Relaxed surfaces of OsMn7Si8Co16 (Fm-3m)

Miller indices refer to the conventional cell with roughly a = 11.2 Å. A slab's termination, or an adsorbate's site, needn't be the most stable one. Unless it was free, the lattice is the bulk crystal's, which may come from another functional.

A (110) slab (48 Co, 21 Mn, 3 Os and 24 Si atoms, net moment 128.4 μB), relaxed in r2SCAN with the first 48 atoms held:
96
Lattice="7.9438 0 0 0 11.2343 0 0 0 24.3362" pbc="T T F"
Mn 3.972 5.617 5.844
Os 0 0 5.932
Mn 3.972 0 5.866
Mn 0 5.617 5.857
Co 1.969 1.437 5.973
Co 5.975 1.437 5.973
Si 0 2.752 5.969
Si 3.972 2.783 6.044
Co 1.972 4.108 5.959
Co 5.972 4.108 5.959
Co 1.972 7.126 5.959
Co 5.972 7.126 5.959
Si 0 8.482 5.969
Si 3.972 8.451 6.044
Co 1.969 9.797 5.973
Co 5.975 9.797 5.973
Si 1.954 5.617 7.829
Si 5.99 5.617 7.829
Si 2.014 0 7.928
Si 5.93 0 7.928
Co 0 1.385 7.946
Co 3.972 1.389 7.942
Mn 1.982 2.806 7.94
Mn 5.962 2.806 7.94
Co 0 4.216 7.925
Co 3.972 4.225 7.921
Co 0 7.018 7.925
Co 3.972 7.009 7.921
Mn 1.982 8.428 7.94
Mn 5.962 8.428 7.94
Co 0 9.849 7.946
Co 3.972 9.846 7.942
Mn 0 0 9.912
Mn 3.972 0 9.912
Co 1.987 1.404 9.912
Co 5.957 1.404 9.912
Si 0 2.809 9.912
Si 3.972 2.771 9.912
Co 1.978 4.207 9.912
Co 5.966 4.207 9.912
Mn 0 5.617 9.912
Os 3.972 5.617 9.912
Co 1.978 7.027 9.912
Co 5.966 7.027 9.912
Si 0 8.426 9.912
Si 3.972 8.463 9.912
Co 1.987 9.831 9.912
Co 5.957 9.831 9.912
Si 2.011 0 11.875
Si 5.933 0 11.875
Co 0 1.414 11.889
Co 3.972 1.409 11.897
Mn 1.987 2.808 11.888
Mn 5.957 2.808 11.888
Co 0 4.208 11.896
Co 3.972 4.2 11.903
Si 1.96 5.617 11.919
Si 5.984 5.617 11.919
Co 0 7.026 11.896
Co 3.972 7.034 11.903
Mn 1.987 8.427 11.888
Mn 5.957 8.427 11.888
Co 0 9.82 11.889
Co 3.972 9.825 11.897
Os 0 0 13.878
Mn 3.972 0 13.866
Co 1.995 1.43 13.873
Co 5.949 1.43 13.873
Si 0 2.849 13.922
Si 3.972 2.82 13.943
Co 1.985 4.202 13.864
Co 5.959 4.202 13.864
Mn 0 5.617 13.86
Mn 3.972 5.617 13.861
Co 1.985 7.033 13.864
Co 5.959 7.033 13.864
Si 0 8.386 13.922
Si 3.972 8.414 13.943
Co 1.995 9.804 13.873
Co 5.949 9.804 13.873
Si 1.989 0 15.796
Si 5.955 0 15.796
Co 0 4.293 15.846
Co 3.972 4.302 15.848
Si 1.984 5.617 15.758
Si 5.96 5.617 15.758
Co 0 6.941 15.846
Co 3.972 6.932 15.848
Co 3.972 1.332 15.863
Co 0 1.364 15.861
Mn 1.995 2.828 15.942
Mn 5.949 2.828 15.942
Mn 1.995 8.407 15.942
Mn 5.949 8.407 15.942
Co 0 9.87 15.861
Co 3.972 9.902 15.863

A (110) slab with H2O added as an adsorbate (48 Co, 2 H, 21 Mn, 1 O, 3 Os and 24 Si atoms, net moment 128.4 μB), relaxed in r2SCAN with the first 48 atoms held:
99
Lattice="7.9438 0 0 0 11.2343 0 0 0 24.3362" pbc="T T F"
Mn 1.994 2.827 5.891
Mn 5.949 2.827 5.891
Mn 1.994 8.407 5.891
Mn 5.949 8.407 5.891
Si 1.989 0 6.036
Si 5.955 0 6.036
Co 3.972 1.332 5.971
Co 0 1.364 5.974
Co 0 4.292 5.985
Co 3.972 4.301 5.983
Co 0 6.942 5.985
Co 3.972 6.933 5.983
Co 0 9.871 5.974
Co 3.972 9.902 5.971
Si 1.983 5.617 6.072
Si 5.961 5.617 6.072
Si 0 2.849 7.912
Si 3.972 2.82 7.892
Si 0 8.385 7.912
Si 3.972 8.414 7.892
Os 0 0 7.956
Mn 3.972 0 7.967
Co 1.995 1.428 7.96
Co 5.949 1.428 7.96
Co 1.985 4.203 7.966
Co 5.959 4.203 7.966
Mn 0 5.617 7.97
Mn 3.972 5.617 7.968
Co 1.985 7.032 7.966
Co 5.959 7.032 7.966
Co 1.995 9.806 7.96
Co 5.949 9.806 7.96
Co 0 1.41 9.946
Co 3.972 1.404 9.939
Mn 1.986 2.809 9.938
Mn 5.958 2.809 9.938
Co 0 4.213 9.937
Co 3.972 4.207 9.931
Si 1.96 5.617 9.912
Si 5.984 5.617 9.912
Co 0 7.021 9.937
Co 3.972 7.027 9.931
Mn 1.986 8.426 9.938
Mn 5.958 8.426 9.938
Co 0 9.825 9.946
Co 3.972 9.831 9.939
Si 2.012 0 9.965
Si 5.931 0 9.965
Mn 0 0 11.9
Mn 3.972 0.001 11.905
Co 1.989 1.399 11.914
Co 5.956 1.4 11.916
Si 0 2.812 11.928
Si 3.973 2.778 11.928
Co 1.981 4.215 11.925
Co 5.963 4.214 11.927
Mn 0 5.617 11.93
Os 3.972 5.617 11.92
Co 1.981 7.019 11.924
Co 5.963 7.019 11.924
Si 0 8.422 11.927
Si 3.972 8.457 11.927
Co 1.989 9.836 11.914
Co 5.956 9.836 11.914
Si 2.015 0 13.898
Si 5.931 0 13.898
Co 0.001 1.38 13.878
Co 3.973 1.386 13.884
Mn 1.984 2.804 13.885
Mn 5.962 2.805 13.892
Co 0 4.213 13.906
Co 3.973 4.239 13.934
Co 0.001 7.022 13.905
Co 3.973 6.996 13.931
Mn 1.984 8.429 13.886
Mn 5.962 8.43 13.885
Co 0.002 9.853 13.876
Co 3.973 9.85 13.882
Si 1.959 5.616 14.012
Si 5.986 5.617 14.016
Si 3.97 2.77 15.773
Si 3.975 8.467 15.768
Co 1.971 1.433 15.854
Co 5.976 1.431 15.86
Si 0.002 2.739 15.861
Co 1.957 4.095 15.866
Co 5.986 4.101 15.878
Co 1.96 7.135 15.866
Co 5.982 7.138 15.865
Si 0.002 8.492 15.864
Co 1.972 9.799 15.858
Co 5.978 9.801 15.856
Os 0.003 11.229 15.895
Mn 3.973 0 15.959
Mn 0.002 5.62 15.968
Mn 3.974 5.61 16.07
O 3.819 5.719 18.246
H 2.865 5.683 18.415
H 4.106 6.595 18.537

A (110) slab with H2O added as an adsorbate (48 Co, 2 H, 21 Mn, 1 O, 3 Os and 24 Si atoms, net moment 128 μB), relaxed in r2SCAN with the first 48 atoms held:
99
Lattice="7.9438 0 0 0 11.2343 0 0 0 24.3362" pbc="T T F"
Mn 1.994 2.827 5.891
Mn 5.949 2.827 5.891
Mn 1.994 8.407 5.891
Mn 5.949 8.407 5.891
Si 1.989 0 6.036
Si 5.955 0 6.036
Co 3.972 1.332 5.971
Co 0 1.364 5.974
Co 0 4.292 5.985
Co 3.972 4.301 5.983
Co 0 6.942 5.985
Co 3.972 6.933 5.983
Co 0 9.871 5.974
Co 3.972 9.902 5.971
Si 1.983 5.617 6.072
Si 5.961 5.617 6.072
Si 0 2.849 7.912
Si 3.972 2.82 7.892
Si 0 8.385 7.912
Si 3.972 8.414 7.892
Os 0 0 7.956
Mn 3.972 0 7.967
Co 1.995 1.428 7.96
Co 5.949 1.428 7.96
Co 1.985 4.203 7.966
Co 5.959 4.203 7.966
Mn 0 5.617 7.97
Mn 3.972 5.617 7.968
Co 1.985 7.032 7.966
Co 5.959 7.032 7.966
Co 1.995 9.806 7.96
Co 5.949 9.806 7.96
Co 0 1.41 9.946
Co 3.972 1.404 9.939
Mn 1.986 2.809 9.938
Mn 5.958 2.809 9.938
Co 0 4.213 9.937
Co 3.972 4.207 9.931
Si 1.96 5.617 9.912
Si 5.984 5.617 9.912
Co 0 7.021 9.937
Co 3.972 7.027 9.931
Mn 1.986 8.426 9.938
Mn 5.958 8.426 9.938
Co 0 9.825 9.946
Co 3.972 9.831 9.939
Si 2.012 0 9.965
Si 5.931 0 9.965
Mn 0 0 11.907
Mn 3.972 0 11.907
Co 1.986 1.397 11.916
Co 5.958 1.397 11.916
Si 0 2.808 11.932
Si 3.972 2.774 11.92
Co 1.978 4.212 11.924
Co 5.966 4.212 11.923
Mn 0 5.617 11.93
Os 3.972 5.617 11.917
Co 1.978 7.021 11.923
Co 5.966 7.021 11.922
Si 0 8.426 11.933
Si 3.972 8.46 11.92
Co 1.986 9.838 11.916
Co 5.958 9.838 11.915
Si 2 0 13.908
Si 5.944 0.001 13.907
Co 0 1.359 13.899
Co 3.972 1.388 13.877
Mn 1.98 2.802 13.888
Mn 5.964 2.801 13.886
Co 0 4.213 13.912
Co 3.972 4.224 13.909
Co 0 7.021 13.911
Co 3.972 7.01 13.909
Mn 1.98 8.431 13.885
Mn 5.964 8.432 13.884
Co 3.972 9.846 13.875
Co 0 9.878 13.9
Si 1.955 5.617 14.006
Si 5.989 5.617 14.007
Si -0.001 2.747 15.849
Si 3.972 2.78 15.781
Si 0 8.488 15.846
Si 3.972 8.458 15.778
Co 1.978 9.791 15.848
Co 5.965 9.79 15.846
Mn 3.973 0 15.94
Co 1.978 1.442 15.851
Co 5.965 1.444 15.85
Co 1.972 4.105 15.873
Co 5.971 4.103 15.872
Co 1.973 7.131 15.874
Co 5.971 7.134 15.873
Os 0.001 0.002 15.981
Mn 3.973 5.616 15.986
Mn 7.943 5.617 15.978
O 7.933 11.21 18.291
H 0.544 10.445 18.493
H 7.025 10.929 18.464

A (110) slab with H2O added as an adsorbate (48 Co, 2 H, 21 Mn, 1 O, 3 Os and 24 Si atoms, net moment 128.4 μB), relaxed in r2SCAN with the first 48 atoms held:
99
Lattice="7.9438 0 0 0 11.2343 0 0 0 24.3362" pbc="T T F"
Mn 3.972 5.617 5.844
Os 0 0 5.932
Mn 3.972 0 5.866
Mn 0 5.617 5.857
Co 1.969 1.437 5.973
Co 5.975 1.437 5.973
Si 0 2.752 5.969
Si 3.972 2.783 6.044
Co 1.972 4.108 5.959
Co 5.972 4.108 5.959
Co 1.972 7.126 5.959
Co 5.972 7.126 5.959
Si 0 8.482 5.969
Si 3.972 8.451 6.044
Co 1.969 9.797 5.973
Co 5.975 9.797 5.973
Si 1.954 5.617 7.829
Si 5.99 5.617 7.829
Si 2.014 0 7.928
Si 5.93 0 7.928
Co 0 1.385 7.946
Co 3.972 1.389 7.942
Mn 1.982 2.806 7.94
Mn 5.962 2.806 7.94
Co 0 4.216 7.925
Co 3.972 4.225 7.921
Co 0 7.018 7.925
Co 3.972 7.009 7.921
Mn 1.982 8.428 7.94
Mn 5.962 8.428 7.94
Co 0 9.849 7.946
Co 3.972 9.846 7.942
Mn 0 0 9.912
Mn 3.972 0 9.912
Co 1.987 1.404 9.912
Co 5.957 1.404 9.912
Si 0 2.809 9.912
Si 3.972 2.771 9.912
Co 1.978 4.207 9.912
Co 5.966 4.207 9.912
Mn 0 5.617 9.912
Os 3.972 5.617 9.912
Co 1.978 7.027 9.912
Co 5.966 7.027 9.912
Si 0 8.426 9.912
Si 3.972 8.463 9.912
Co 1.987 9.831 9.912
Co 5.957 9.831 9.912
Si 5.933 0 11.874
Co 0.002 1.412 11.889
Co 3.971 1.411 11.893
Mn 1.987 2.807 11.884
Mn 5.958 2.807 11.884
Co 0.001 4.206 11.891
Co 3.971 4.199 11.898
Si 1.959 5.622 11.925
Si 5.985 5.617 11.914
Co 0.002 7.028 11.895
Co 3.97 7.036 11.901
Mn 1.986 8.428 11.892
Mn 5.957 8.427 11.884
Co 0.002 9.819 11.89
Co 3.97 9.823 11.896
Si 2.011 11.23 11.881
Mn 3.975 0.001 13.857
Co 1.995 1.43 13.872
Co 5.951 1.43 13.865
Si 3.974 2.82 13.939
Si 7.943 2.848 13.92
Co 1.985 4.197 13.862
Co 5.959 4.202 13.856
Mn 0 5.616 13.854
Mn 3.971 5.617 13.855
Co 1.985 7.047 13.886
Co 5.959 7.029 13.852
Si 0.003 8.386 13.928
Si 3.97 8.415 13.942
Co 1.994 9.793 13.9
Co 5.951 9.809 13.862
Os 7.943 11.232 13.879
Si 1.981 5.607 15.735
Si 2 0.011 15.769
Si 5.95 0.01 15.813
Co 3.974 4.304 15.849
Co 7.937 4.294 15.848
Si 5.96 5.613 15.755
Co 3.989 6.927 15.84
Co 7.93 6.934 15.837
Co 4.001 9.911 15.848
Co 3.984 1.334 15.858
Co 7.926 1.364 15.863
Mn 1.995 2.824 15.944
Mn 5.948 2.83 15.93
Mn 5.947 8.403 15.92
Co 7.914 9.876 15.865
Mn 1.996 8.414 16.038
O 2.134 8.322 18.223
H 3.088 8.355 18.394
H 1.849 7.442 18.502

A (110) slab with NH3 added as an adsorbate (48 Co, 3 H, 21 Mn, 1 N, 3 Os and 24 Si atoms, net moment 127.9 μB), relaxed in r2SCAN with the first 48 atoms held:
100
Lattice="7.9438 0 0 0 11.2343 0 0 0 24.3362" pbc="T T F"
Mn 1.994 2.827 5.891
Mn 5.949 2.827 5.891
Mn 1.994 8.407 5.891
Mn 5.949 8.407 5.891
Si 1.989 0 6.036
Si 5.955 0 6.036
Co 3.972 1.332 5.971
Co 0 1.364 5.974
Co 0 4.292 5.985
Co 3.972 4.301 5.983
Co 0 6.942 5.985
Co 3.972 6.933 5.983
Co 0 9.871 5.974
Co 3.972 9.902 5.971
Si 1.983 5.617 6.072
Si 5.961 5.617 6.072
Si 0 2.849 7.912
Si 3.972 2.82 7.892
Si 0 8.385 7.912
Si 3.972 8.414 7.892
Os 0 0 7.956
Mn 3.972 0 7.967
Co 1.995 1.428 7.96
Co 5.949 1.428 7.96
Co 1.985 4.203 7.966
Co 5.959 4.203 7.966
Mn 0 5.617 7.97
Mn 3.972 5.617 7.968
Co 1.985 7.032 7.966
Co 5.959 7.032 7.966
Co 1.995 9.806 7.96
Co 5.949 9.806 7.96
Co 0 1.41 9.946
Co 3.972 1.404 9.939
Mn 1.986 2.809 9.938
Mn 5.958 2.809 9.938
Co 0 4.213 9.937
Co 3.972 4.207 9.931
Si 1.96 5.617 9.912
Si 5.984 5.617 9.912
Co 0 7.021 9.937
Co 3.972 7.027 9.931
Mn 1.986 8.426 9.938
Mn 5.958 8.426 9.938
Co 0 9.825 9.946
Co 3.972 9.831 9.939
Si 2.012 0 9.965
Si 5.931 0 9.965
Mn 0 0 11.91
Mn 3.972 0 11.907
Co 1.986 1.397 11.915
Co 5.958 1.397 11.915
Si 0 2.807 11.933
Si 3.972 2.775 11.919
Co 1.978 4.212 11.924
Co 5.966 4.212 11.924
Mn 0 5.617 11.93
Os 3.972 5.617 11.918
Co 1.978 7.022 11.924
Co 5.966 7.022 11.924
Si 0 8.428 11.933
Si 3.972 8.46 11.919
Co 1.986 9.837 11.915
Co 5.958 9.837 11.915
Si 1.994 0 13.909
Si 5.95 0 13.907
Co 0 1.358 13.9
Co 3.972 1.389 13.873
Mn 1.98 2.802 13.886
Mn 5.964 2.802 13.886
Co 0 4.214 13.911
Co 3.972 4.224 13.91
Co 0 7.021 13.911
Co 3.972 7.01 13.91
Mn 1.98 8.432 13.886
Mn 5.964 8.432 13.886
Co 3.972 9.846 13.873
Co 0 9.876 13.9
Si 1.955 5.617 14.006
Si 5.989 5.617 14.007
Co 1.979 1.446 15.849
Co 5.964 1.443 15.845
Si 7.943 2.746 15.842
Si 3.973 2.777 15.777
Si 3.973 8.457 15.777
Si 7.943 8.489 15.842
Co 1.979 9.788 15.849
Co 5.964 9.792 15.845
Mn 3.971 0 15.931
Co 1.972 4.103 15.874
Co 5.972 4.103 15.876
Co 1.972 7.131 15.874
Co 5.972 7.131 15.876
Os 0.001 0 16.023
Mn 0.001 5.617 15.976
Mn 3.972 5.617 15.984
N 0.015 0 18.22
H 0.963 0 18.58
H 7.479 0.823 18.568
H 7.479 10.412 18.568
